Relaxed structures from a DFT study of an O vacancy holding one H in amorphous In-Ga-Zn oxide (In:Ga:Zn = 4:2:3)

They can include metastable forms and reference structures, such as a clean host or a free molecule. Learned potentials proposed many of the starting structures, and made any amorphous part.

A periodic cell (Ga16HIn32O95Zn24, charge +1), relaxed in r2SCAN:
168
Lattice="13.0345 0 0 0 13.0345 0 0 0 13.0345" pbc="T T T"
O 5.143 5.728 0.057
In 12.518 6.412 0.15
O 10.769 7.74 0.318
In 8.194 4.281 0.379
O 12.791 4.358 0.523
O 0.185 1.219 0.592
O 5.881 0.324 0.757
O 7.637 8.526 0.805
In 3.248 5.561 0.938
O 8.171 11.551 0.928
Zn 9.076 7.114 0.982
O 6.42 3.323 1.053
Zn 1.691 8.543 1.367
In 12.031 12.574 1.37
O 4.816 9.97 1.485
O 3.132 0.873 1.637
Zn 11.407 9.059 1.607
Ga 6.685 1.629 1.715
In 6.148 11.512 1.72
O 12.975 7.648 1.836
O 12.406 10.623 1.802
H 8.261 1.271 1.896
Ga 1.389 1.149 1.982
O 11.168 2.82 2.034
O 8.677 5.497 2.079
O 2.943 7.238 2.18
O 2.047 10.165 2.262
O 3.493 4.211 2.455
Zn 5.316 3.886 2.603
Zn 12.716 3.716 2.67
Zn 7.763 8.993 2.715
Zn 9.21 11.331 2.729
O 9.819 9.393 2.779
O 0.509 12.82 2.959
O 10.465 12.779 2.964
In 9.813 1.739 3.067
O 1.136 2.488 3.194
Zn 3.69 10.369 3.231
O 5.739 1.89 3.284
O 7.391 10.816 3.331
Ga 0.717 10.944 3.253
Zn 4.126 0.73 3.35
O 4.891 11.971 3.441
Ga 7.786 5.69 3.662
In 0.094 6.931 3.776
O 7.382 7.522 3.821
Ga 3.284 7.569 3.944
O 0.496 4.941 3.977
O 6.257 4.744 4.051
In 2.494 3.971 4.226
O 8.522 2.91 4.301
O 4.396 8.922 4.47
O 12.635 10.12 4.591
O 11.363 7.329 4.724
In 10.702 9.317 4.695
O 2.157 11.013 4.73
Zn 0.99 1.224 4.766
O 1.58 7.918 4.754
Zn 6.138 11.168 4.756
O 2.986 0.932 4.886
O 10.934 1.807 4.886
O 3.353 5.986 4.928
In 6.481 2.605 5.129
O 9.851 11.159 5.266
In 11.168 12.794 5.343
O 4.243 3.346 5.408
O 8.534 5.765 5.365
Ga 9.935 3.243 5.479
O 11.084 4.672 5.473
Ga 7.577 7.864 5.633
Zn 3.275 12.203 5.679
O 1.417 3.029 5.874
In 5.113 5.306 5.885
Ga 10.253 6.361 5.851
In 1.226 9.625 5.934
O 0.06 0.065 5.953
O 7.013 9.681 5.958
O 9.366 8.277 6.166
O 6.929 0.878 6.262
In 12.979 4.397 6.296
O 4.973 11.395 6.336
O 6.09 7.161 6.547
Zn 2.438 6.724 6.633
In 4.978 9.138 6.555
In 3.152 2.107 6.797
O 6.491 3.896 6.801
In 8.586 10.771 6.853
O 2.906 8.667 7.039
O 9.257 3.23 7.201
Zn 8.114 5.052 7.227
O 0.744 6.058 7.219
O 10.27 0.08 7.265
O 2.923 0.017 7.49
O 3.881 5.689 7.643
O 0.468 10.524 7.646
In 8.486 1.17 7.693
O 9.815 6.131 7.665
In 0.972 12.514 7.748
In 5.582 12.894 7.689
O 4.854 1.888 8.13
O 12.195 3.801 8.201
O 7.713 12.175 8.223
Ga 9.897 7.963 8.304
O 11.736 8.002 8.461
O 9.289 9.765 8.476
Ga 6.063 3.368 8.602
Ga 10.451 3.634 8.638
O 2.312 2.758 8.703
O 5.13 9.219 8.743
Ga 11.192 0.406 8.856
O 7.048 5.17 8.865
Zn 2.87 4.661 8.988
O 12.983 0.718 9.059
In 5.277 6.34 9.135
In 3.028 8.9 9.123
Zn 12.842 9.47 9.081
O 7.268 2.062 9.225
In 13.006 6.435 9.206
O 10.146 1.847 9.315
Zn 0.435 2.751 9.273
O 5.101 12.474 9.686
Zn 3.691 1.903 9.824
O 4.755 4.181 9.797
O 1.184 8.127 9.753
In 8.783 11.258 9.942
O 10.73 12.052 9.925
O 1.252 4.934 10.003
O 2.376 10.734 9.957
O 9.681 4.298 10.123
O 3.635 7.118 10.117
O 9.375 7.577 10.065
Ga 6.067 9.165 10.322
In 8.304 5.835 10.438
O 6.599 7.343 10.48
Ga 3.504 12.042 10.475
Zn 6.367 0.599 10.612
In 8.71 2.463 10.816
O 12.335 9.82 10.942
O 2.631 0.624 11.009
O 7.266 10.348 10.988
O 8.178 0.311 11.129
O 12.112 6.64 11.169
O 13.031 2.549 11.275
In 10.844 8.348 11.264
O 5.029 1.807 11.403
Zn 2.192 7.396 11.351
O 7.27 3.912 11.506
Ga 11.453 11.478 11.54
Zn 0.719 0.714 11.551
Zn 1.134 10.365 11.563
O 9.914 10.3 11.796
In 5.202 3.886 11.92
In 1.265 4.163 11.93
O 5.08 8.931 11.902
O 0.166 11.985 12.036
O 3.94 11.673 12.263
O 8.189 6.202 12.523
O 3.172 3.771 12.612
In 6.293 7.352 12.647
O 2.277 9.113 12.564
O 9.554 2.766 12.749
Zn 8.211 10.01 12.71
In 3.976 0.696 12.835
O 1.623 6.219 12.754
Zn 8.908 12.844 12.794
O 10.803 12.949 12.764
Ga 3.942 9.945 12.928
In 11.628 2.59 13.007

A periodic cell (Ga16HIn32O95Zn24, charge +1), relaxed in HSE06:
168
Lattice="13.0345 0 0 0 13.0345 0 0 0 13.0345" pbc="T T T"
O 5.146 5.728 0.043
In 12.556 6.425 0.158
O 10.793 7.717 0.323
In 8.188 4.267 0.365
O 12.816 4.383 0.492
O 0.117 1.214 0.611
O 5.859 0.32 0.806
O 7.649 8.486 0.802
O 8.139 11.518 0.922
In 3.268 5.569 0.953
Zn 9.092 7.075 0.952
O 6.427 3.325 1.069
Zn 1.728 8.529 1.37
In 11.99 12.566 1.392
O 4.801 9.994 1.486
O 3.092 0.867 1.609
Zn 11.423 9.042 1.621
Ga 6.676 1.636 1.734
In 6.144 11.503 1.736
O 12.998 7.642 1.846
O 12.394 10.628 1.806
H 8.261 1.269 1.858
Ga 1.356 1.144 1.975
O 11.154 2.876 2.051
O 8.656 5.475 2.051
O 2.993 7.245 2.196
O 2.039 10.143 2.292
O 3.503 4.231 2.472
Zn 5.327 3.899 2.622
Zn 12.704 3.714 2.745
Zn 7.799 8.965 2.704
Zn 9.194 11.334 2.724
O 9.832 9.411 2.776
O 0.494 12.808 2.944
O 10.426 12.818 2.969
In 9.797 1.779 3.063
O 1.136 2.479 3.192
Zn 3.684 10.378 3.237
Ga 0.702 10.933 3.246
Zn 4.106 0.732 3.321
O 5.719 1.9 3.292
O 7.381 10.784 3.332
O 4.89 11.979 3.445
Ga 7.823 5.648 3.67
In 0.119 6.942 3.787
O 7.498 7.486 3.859
O 0.545 4.966 3.953
Ga 3.311 7.573 3.962
O 6.252 4.778 4.065
In 2.501 3.984 4.231
O 8.448 2.868 4.255
O 4.41 8.938 4.496
O 12.664 10.035 4.561
O 11.382 7.33 4.699
In 10.714 9.316 4.68
O 2.141 11.033 4.746
Zn 1.006 1.214 4.756
O 1.608 7.895 4.784
Zn 6.123 11.187 4.756
O 2.993 0.939 4.879
O 10.834 1.891 4.902
O 3.383 5.995 4.944
In 6.452 2.605 5.136
O 8.731 5.421 5.263
O 9.893 11.167 5.263
In 11.094 12.894 5.326
O 4.238 3.359 5.426
Ga 9.829 3.412 5.42
O 11.175 4.679 5.533
Ga 7.552 8.004 5.619
Zn 3.27 12.218 5.691
Ga 10.267 6.361 5.814
O 13.027 0.085 5.907
O 1.428 3.033 5.869
In 5.127 5.324 5.895
In 1.241 9.621 5.92
O 7.022 9.772 5.993
O 9.358 8.231 6.064
O 6.923 0.891 6.278
In 13.008 4.367 6.376
O 4.964 11.424 6.357
O 6.128 7.197 6.497
Zn 2.459 6.736 6.637
In 4.977 9.172 6.581
In 3.143 2.102 6.793
O 6.484 3.905 6.801
In 8.631 10.86 6.846
O 2.919 8.683 7.047
O 9.257 3.238 7.187
Zn 8.103 5.062 7.227
O 10.212 0.048 7.262
O 0.807 6.008 7.279
O 2.84 0.041 7.473
O 9.75 6.176 7.617
O 0.467 10.518 7.621
In 8.478 1.208 7.687
O 3.914 5.704 7.662
In 0.905 12.515 7.68
In 5.609 12.9 7.699
O 4.836 1.886 8.119
O 7.726 12.18 8.24
O 12.204 3.791 8.263
Ga 9.912 7.944 8.309
O 11.749 7.965 8.448
O 9.294 9.737 8.406
Ga 6.049 3.366 8.598
Ga 10.447 3.6 8.62
O 2.29 2.753 8.705
O 5.127 9.285 8.746
Ga 11.137 0.372 8.854
Zn 2.849 4.639 8.948
O 7.03 5.17 8.872
O 12.921 0.687 9.004
In 3.036 8.924 9.118
Zn 12.842 9.455 9.059
O 7.256 2.07 9.213
In 5.253 6.287 9.21
In 0.01 6.446 9.231
O 10.116 1.83 9.298
Zn 0.416 2.665 9.291
O 1.204 8.142 9.746
O 5.076 12.519 9.674
Zn 3.674 1.881 9.821
O 4.748 4.167 9.809
In 8.791 11.166 9.915
O 10.682 12.034 9.937
O 2.388 10.73 9.964
O 9.652 4.288 10.08
O 1.321 5.015 10.053
O 3.681 7.202 10.144
O 9.398 7.564 10.065
Ga 6.049 9.149 10.322
In 8.309 5.835 10.418
O 6.601 7.339 10.476
Ga 3.498 12.046 10.472
Zn 6.355 0.625 10.612
In 8.704 2.471 10.817
O 12.322 9.808 10.921
O 2.623 0.612 11.029
O 7.264 10.332 10.963
O 8.147 0.391 11.181
O 12.144 6.649 11.183
O 0.035 2.55 11.296
Zn 2.205 7.393 11.35
In 10.86 8.323 11.275
O 5 1.807 11.426
O 7.254 3.884 11.518
Zn 1.128 10.358 11.545
Ga 11.433 11.448 11.545
Zn 0.719 0.704 11.612
O 9.899 10.238 11.764
In 5.194 3.87 11.936
In 1.291 4.181 11.93
O 5.129 8.934 11.936
O 0.148 11.971 12.011
O 3.968 11.666 12.245
O 8.191 6.177 12.492
O 3.177 3.799 12.63
In 6.31 7.33 12.64
O 2.291 9.125 12.566
O 9.603 2.822 12.72
Zn 8.199 9.987 12.7
In 3.985 0.664 12.842
O 1.652 6.241 12.783
Zn 8.871 12.824 12.795
O 10.765 12.824 12.791
Ga 3.955 9.944 12.921
In 11.651 2.669 13.031

A periodic cell (Ga16HIn32O95Zn24, charge -1), relaxed in r2SCAN:
168
Lattice="13.0345 0 0 0 13.0345 0 0 0 13.0345" pbc="T T T"
In 11.693 2.61 0.018
O 5.134 5.736 0.027
H 7.928 1.407 0.086
In 12.526 6.388 0.179
In 8.231 4.257 0.408
O 10.775 7.704 0.352
O 0.188 1.182 0.576
O 12.839 4.35 0.57
O 7.655 8.534 0.801
In 3.272 5.538 0.948
O 8.147 11.565 0.893
O 5.81 0.357 1.006
O 6.428 3.321 1.034
Zn 9.069 7.091 1.042
Zn 1.709 8.525 1.371
In 11.928 12.633 1.436
O 4.806 9.966 1.5
O 3.117 0.842 1.629
Zn 11.422 9.076 1.59
Ga 7.018 1.611 1.686
O 12.411 10.655 1.747
O 12.99 7.645 1.847
In 6.152 11.504 1.752
Ga 1.387 1.131 1.965
O 11.171 2.626 2.086
O 8.731 5.456 2.107
O 2.949 7.217 2.187
O 2.037 10.14 2.285
O 3.49 4.187 2.461
Zn 5.327 3.807 2.578
Zn 7.767 8.93 2.733
O 9.828 9.389 2.749
Zn 9.184 11.326 2.659
Zn 12.627 3.63 2.756
In 9.438 1.735 2.895
O 10.445 12.741 3.003
O 0.502 12.819 2.959
O 1.13 2.47 3.183
Zn 3.679 10.357 3.238
Ga 0.69 10.941 3.228
Zn 4.237 0.755 3.276
O 5.806 1.931 3.268
O 7.396 10.76 3.322
O 4.872 11.934 3.507
Ga 7.849 5.447 3.74
In 0.073 6.911 3.783
O 7.446 7.41 3.773
O 6.122 4.835 4.037
O 0.452 4.911 3.994
Ga 3.262 7.543 3.955
In 2.482 3.938 4.222
O 8.392 3.471 4.279
O 4.363 8.903 4.478
O 12.637 10.076 4.551
Zn 1.046 1.144 4.711
O 11.352 7.337 4.729
In 10.684 9.331 4.672
O 3.029 0.943 4.818
O 10.458 1.77 4.79
O 1.558 7.91 4.752
O 2.116 11.048 4.753
Zn 6.155 11.114 4.758
O 3.289 5.969 4.953
In 6.45 2.668 5.111
In 11.036 12.855 5.236
O 9.831 11.137 5.295
Ga 9.832 3.348 5.418
O 4.21 3.356 5.444
O 11.064 4.705 5.498
O 8.477 5.888 5.487
Ga 7.581 7.772 5.581
Zn 3.343 12.215 5.608
O 12.971 0.136 5.871
O 1.398 3.009 5.875
In 5.082 5.323 5.888
Ga 10.251 6.417 5.897
In 1.218 9.622 5.924
O 6.991 9.616 5.919
O 6.949 0.944 6.236
O 9.363 8.326 6.16
In 12.975 4.399 6.297
O 4.99 11.381 6.35
O 6.055 7.158 6.541
In 4.98 9.107 6.557
Zn 2.417 6.721 6.658
In 3.143 2.092 6.796
O 6.466 3.922 6.818
In 8.57 10.659 6.845
O 2.896 8.665 7.047
O 10.295 0.106 7.25
O 9.253 3.25 7.189
O 0.707 6.079 7.221
Zn 8.122 5.052 7.283
O 2.863 0.021 7.413
O 0.461 10.529 7.639
In 0.904 12.539 7.615
In 8.515 1.165 7.658
O 3.863 5.694 7.668
O 9.852 6.169 7.704
In 5.637 12.894 7.661
O 4.861 1.864 8.129
O 7.716 12.148 8.139
O 12.219 3.784 8.198
Ga 9.903 7.962 8.377
O 11.741 8.036 8.52
O 9.244 9.73 8.521
Ga 6.07 3.356 8.603
Ga 10.469 3.607 8.607
O 2.33 2.751 8.719
O 5.147 9.187 8.746
Ga 11.202 0.381 8.85
O 7.04 5.173 8.889
O 12.992 0.725 8.995
Zn 2.885 4.641 9.007
In 3.046 8.901 9.132
Zn 12.853 9.512 9.119
O 7.299 2.064 9.209
In 5.275 6.327 9.159
In 13.012 6.453 9.225
O 10.181 1.839 9.319
Zn 0.448 2.713 9.268
O 5.115 12.471 9.655
Zn 3.731 1.902 9.842
O 4.766 4.142 9.822
O 1.198 8.139 9.757
In 8.79 11.287 9.942
O 10.796 11.987 9.885
O 9.654 4.296 10.039
O 1.278 4.968 10.015
O 2.425 10.717 9.999
O 3.642 7.122 10.135
O 9.389 7.542 10.126
Ga 6.086 9.146 10.329
In 8.303 5.804 10.481
O 6.606 7.327 10.496
Ga 3.539 12.049 10.489
Zn 6.428 0.577 10.564
In 8.752 2.445 10.825
O 8.255 0.169 10.931
O 2.684 0.632 11.033
O 12.358 9.8 10.991
O 7.275 10.331 10.977
O 12.138 6.631 11.196
O 0.063 2.552 11.274
In 10.858 8.338 11.306
O 5.109 1.767 11.412
Zn 2.194 7.398 11.362
O 7.316 3.905 11.5
Zn 0.77 0.719 11.575
Zn 1.143 10.38 11.58
Ga 11.437 11.483 11.568
O 9.931 10.262 11.79
In 1.303 4.167 11.932
O 5.09 8.919 11.908
In 5.266 3.845 11.972
O 0.171 12.003 11.966
O 4.01 11.677 12.269
O 9.75 3.043 12.603
O 3.206 3.747 12.61
O 8.181 6.191 12.562
O 2.29 9.12 12.578
In 6.315 7.351 12.67
Zn 8.227 10.039 12.705
Zn 8.78 0.025 12.836
O 1.644 6.214 12.768
O 10.732 12.899 12.777
In 4.067 0.696 12.877
Ga 3.963 9.947 12.928

A periodic cell (Ga16HIn32O95Zn24, charge -1), relaxed in HSE06:
168
Lattice="13.0345 0 0 0 13.0345 0 0 0 13.0345" pbc="T T T"
In 11.703 2.652 0.027
O 5.134 5.735 0.011
H 7.923 1.413 0.068
In 12.567 6.392 0.197
In 8.231 4.222 0.405
O 10.799 7.671 0.376
O 12.862 4.363 0.54
O 0.145 1.187 0.591
O 7.676 8.504 0.773
O 8.118 11.55 0.872
O 5.807 0.364 1.036
O 6.424 3.321 1.045
In 3.291 5.541 0.957
Zn 9.076 7.05 1.017
Zn 1.74 8.518 1.382
In 11.917 12.62 1.435
O 4.811 9.988 1.492
O 3.098 0.859 1.605
Zn 11.43 9.067 1.6
Ga 7.009 1.623 1.713
O 12.407 10.658 1.751
In 6.151 11.51 1.758
O 13.012 7.634 1.865
Ga 1.37 1.137 1.959
O 11.146 2.698 2.078
O 8.722 5.422 2.096
O 2.982 7.215 2.199
O 2.033 10.134 2.302
O 3.478 4.207 2.481
Zn 5.312 3.801 2.596
Zn 9.172 11.346 2.627
Zn 7.779 8.936 2.7
O 9.832 9.418 2.734
Zn 12.621 3.632 2.793
In 9.446 1.77 2.892
O 0.501 12.816 2.94
O 10.43 12.768 2.993
O 1.125 2.474 3.18
Zn 3.681 10.36 3.233
Ga 0.687 10.942 3.225
Zn 4.225 0.756 3.264
O 5.801 1.935 3.29
O 7.395 10.766 3.312
O 4.869 11.939 3.5
Ga 7.836 5.443 3.724
O 7.418 7.4 3.714
In 0.069 6.922 3.804
O 0.442 4.927 4.01
Ga 3.264 7.539 3.969
O 6.12 4.822 4.052
In 2.471 3.949 4.236
O 8.388 3.47 4.298
O 4.342 8.913 4.491
O 12.654 10.044 4.533
In 10.69 9.361 4.641
Zn 1.046 1.143 4.705
O 11.36 7.362 4.736
O 3.025 0.953 4.813
O 10.472 1.813 4.774
O 1.56 7.896 4.773
O 2.102 11.064 4.762
Zn 6.139 11.115 4.751
O 3.291 5.972 4.97
In 6.453 2.683 5.118
In 11.002 12.899 5.237
O 9.866 11.155 5.332
Ga 9.831 3.378 5.43
O 4.191 3.367 5.46
O 8.468 5.899 5.458
Ga 7.548 7.782 5.511
O 11.052 4.742 5.554
Zn 3.333 12.227 5.617
O 12.942 0.135 5.84
O 1.386 3.028 5.877
In 5.075 5.325 5.897
Ga 10.215 6.476 5.882
In 1.23 9.624 5.911
O 6.955 9.627 5.899
O 9.313 8.38 6.018
O 6.949 0.969 6.248
In 12.964 4.407 6.327
O 4.982 11.404 6.357
O 6.043 7.167 6.48
In 4.976 9.105 6.56
Zn 2.422 6.725 6.673
In 3.13 2.089 6.79
O 6.454 3.929 6.822
In 8.574 10.581 6.816
O 2.901 8.67 7.054
O 10.297 0.173 7.247
O 9.251 3.254 7.198
Zn 8.103 5.076 7.275
O 0.728 6.052 7.266
O 2.802 0.042 7.395
O 0.468 10.525 7.62
In 0.861 12.538 7.574
In 8.506 1.164 7.653
O 3.878 5.698 7.691
O 9.77 6.263 7.679
In 5.665 12.889 7.654
O 4.855 1.853 8.116
O 7.744 12.115 8.095
O 12.211 3.745 8.202
Ga 9.916 7.945 8.482
O 9.23 9.683 8.51
Ga 6.067 3.34 8.597
Ga 10.467 3.566 8.616
O 11.751 8.009 8.56
O 2.324 2.737 8.716
O 5.154 9.221 8.74
Ga 11.181 0.373 8.861
O 7.031 5.162 8.9
O 12.969 0.697 8.975
Zn 2.872 4.612 8.982
In 3.069 8.913 9.127
Zn 12.866 9.504 9.107
O 7.3 2.054 9.199
In 5.256 6.267 9.222
Zn 0.44 2.67 9.271
In 0.024 6.473 9.261
O 10.178 1.828 9.353
O 5.11 12.494 9.634
Zn 3.729 1.874 9.832
O 4.768 4.121 9.83
O 1.231 8.154 9.757
In 8.779 11.279 9.909
O 10.773 11.967 9.875
O 9.642 4.29 10.022
O 1.31 4.993 10.039
O 2.454 10.709 10.011
O 3.678 7.171 10.154
O 9.42 7.509 10.209
Ga 6.09 9.122 10.317
In 8.3 5.782 10.486
O 6.61 7.308 10.494
Ga 3.554 12.048 10.487
Zn 6.424 0.584 10.563
In 8.746 2.436 10.827
O 8.248 0.154 10.914
O 7.297 10.303 10.938
O 2.692 0.615 11.045
O 12.367 9.799 10.98
O 12.192 6.655 11.226
O 0.093 2.555 11.287
O 5.1 1.759 11.428
Zn 2.221 7.413 11.376
In 10.896 8.332 11.351
O 7.309 3.869 11.508
Zn 0.775 0.715 11.6
Zn 1.151 10.383 11.571
Ga 11.43 11.468 11.561
O 9.95 10.229 11.793
In 1.325 4.176 11.933
O 5.134 8.92 11.921
In 5.265 3.828 11.986
O 0.162 12 11.955
O 4.049 11.675 12.257
O 9.762 3.035 12.589
O 3.215 3.764 12.62
O 8.166 6.144 12.557
O 2.313 9.134 12.586
In 6.328 7.332 12.663
Zn 8.229 10.026 12.68
Zn 8.774 0.01 12.823
O 1.675 6.222 12.784
O 10.721 12.84 12.787
In 4.08 0.674 12.883
Ga 3.99 9.946 12.915

A periodic cell (Ga16HIn32O95Zn24, charge +1), relaxed in r2SCAN:
168
Lattice="13.0345 0 0 0 13.0345 0 0 0 13.0345" pbc="T T T"
O 10.695 0.512 0.033
In 11.73 2.485 0.017
O 5.225 5.712 0.064
In 12.534 6.373 0.137
H 9.358 2.216 0.233
O 10.801 7.72 0.289
In 7.988 4.443 0.403
O 0.35 1.161 0.533
O 12.781 4.31 0.495
O 6.051 0.358 0.834
O 7.654 8.541 0.825
In 3.292 5.573 0.921
O 8.268 11.51 0.913
Zn 9.102 7.147 1.027
O 6.412 3.258 1.061
Zn 1.719 8.501 1.317
In 12.021 12.598 1.354
O 4.839 10.002 1.49
O 3.232 0.835 1.644
Zn 11.455 9.037 1.609
O 12.427 10.633 1.724
In 6.219 11.507 1.723
Ga 6.971 1.626 1.832
O 12.983 7.609 1.842
Ga 1.488 1.112 1.96
O 11.175 2.658 2.071
O 8.637 5.542 2.081
O 3.001 7.243 2.157
O 2.056 10.078 2.319
O 3.477 4.193 2.423
Zn 5.301 3.835 2.581
Zn 12.653 3.639 2.721
Zn 9.268 11.224 2.724
In 9.516 1.628 2.815
Zn 7.751 8.892 2.769
O 9.868 9.282 2.797
O 0.55 12.8 2.912
O 10.497 12.685 2.979
O 1.152 2.459 3.148
Zn 3.718 10.376 3.214
Ga 0.712 10.92 3.212
O 5.792 1.902 3.289
O 7.43 10.742 3.313
Zn 4.226 0.718 3.354
O 4.947 11.944 3.463
Ga 7.839 5.474 3.761
In 0.088 6.911 3.793
O 7.478 7.43 3.893
Ga 3.295 7.574 3.926
O 6.114 4.843 4.045
O 0.472 4.909 3.956
O 8.356 3.453 4.178
In 2.475 3.954 4.191
O 4.405 8.925 4.485
O 12.652 10.049 4.531
Zn 1.032 1.132 4.673
O 1.589 7.909 4.743
In 10.729 9.247 4.73
O 2.137 11.074 4.736
Zn 6.186 11.094 4.745
O 3.014 0.916 4.846
O 10.294 1.654 4.785
O 11.373 7.273 4.818
O 3.299 5.987 4.91
In 6.429 2.686 5.114
In 11.037 12.789 5.203
Ga 9.783 3.306 5.332
O 9.835 11.05 5.254
O 4.184 3.353 5.416
O 11.094 4.586 5.406
O 8.515 5.841 5.513
Ga 7.608 7.768 5.703
Zn 3.339 12.199 5.66
O 12.939 0.157 5.846
O 1.375 2.966 5.838
In 5.043 5.339 5.872
In 1.266 9.626 5.891
Ga 10.308 6.271 5.966
O 7.08 9.634 5.994
O 6.927 0.959 6.235
In 12.982 4.355 6.271
O 5.029 11.407 6.333
O 9.409 8.143 6.399
Zn 2.412 6.768 6.625
O 6.064 7.159 6.637
In 5.004 9.149 6.572
In 3.103 2.093 6.777
O 6.397 3.925 6.816
In 8.588 10.855 6.872
O 9.215 3.261 7.11
O 0.728 6.036 7.145
O 2.928 8.696 7.053
Zn 8.056 5.004 7.231
O 10.216 13.025 7.229
O 2.839 0.022 7.442
In 8.518 1.252 7.612
O 3.835 5.718 7.642
O 0.439 10.531 7.566
In 0.875 12.532 7.577
In 5.611 12.932 7.67
O 10.012 5.814 7.763
O 4.79 1.879 8.128
O 7.685 12.25 8.219
O 12.238 3.964 8.296
Ga 9.925 8.123 8.277
O 11.742 7.957 8.358
Ga 10.399 3.972 8.498
O 9.39 9.934 8.503
Ga 5.997 3.359 8.587
O 2.243 2.771 8.715
Ga 11.125 0.465 8.792
O 5.154 9.311 8.75
O 12.923 0.706 8.943
O 7.059 5.178 8.87
Zn 12.943 9.357 8.948
Zn 2.875 4.628 8.953
In 12.92 6.311 9.102
In 5.306 6.383 9.061
O 10.116 1.95 9.173
O 7.229 2.07 9.182
Zn 0.351 2.648 9.236
In 3.062 8.915 9.162
O 1.217 7.999 9.582
O 5.107 12.492 9.666
Zn 3.625 1.853 9.812
O 4.744 4.202 9.766
In 8.744 11.388 9.938
O 9.39 7.623 9.978
O 2.382 10.722 10.006
O 10.665 12.214 10.01
O 9.684 4.341 10.14
O 1.418 5.149 10.116
O 3.768 7.205 10.166
Ga 6.096 9.203 10.318
In 8.307 5.889 10.416
O 6.627 7.383 10.445
Ga 3.532 12.031 10.491
Zn 6.382 0.638 10.566
In 8.703 2.539 10.693
O 12.409 9.72 10.798
O 2.642 0.593 11.022
O 7.339 10.356 10.992
O 12.127 6.59 11.125
Zn 2.098 6.984 11.069
O 8.198 0.405 11.162
O 0.032 2.515 11.241
In 10.873 8.284 11.242
Ga 11.528 11.29 11.322
O 5.03 1.812 11.373
O 7.262 3.94 11.493
Zn 0.782 0.67 11.602
Zn 1.149 10.333 11.592
O 10.019 10.296 11.823
In 5.189 3.889 11.873
In 1.274 4.109 11.936
O 5.157 9.004 11.921
O 0.033 11.958 12.042
O 4.041 11.695 12.264
O 8.217 6.293 12.487
O 3.196 3.8 12.591
In 6.299 7.395 12.63
O 2.3 9.171 12.591
O 9.556 2.998 12.724
Zn 8.27 9.986 12.707
O 1.628 6.212 12.769
Zn 8.928 12.865 12.825
In 4.15 0.685 12.882
Ga 3.954 9.96 12.937
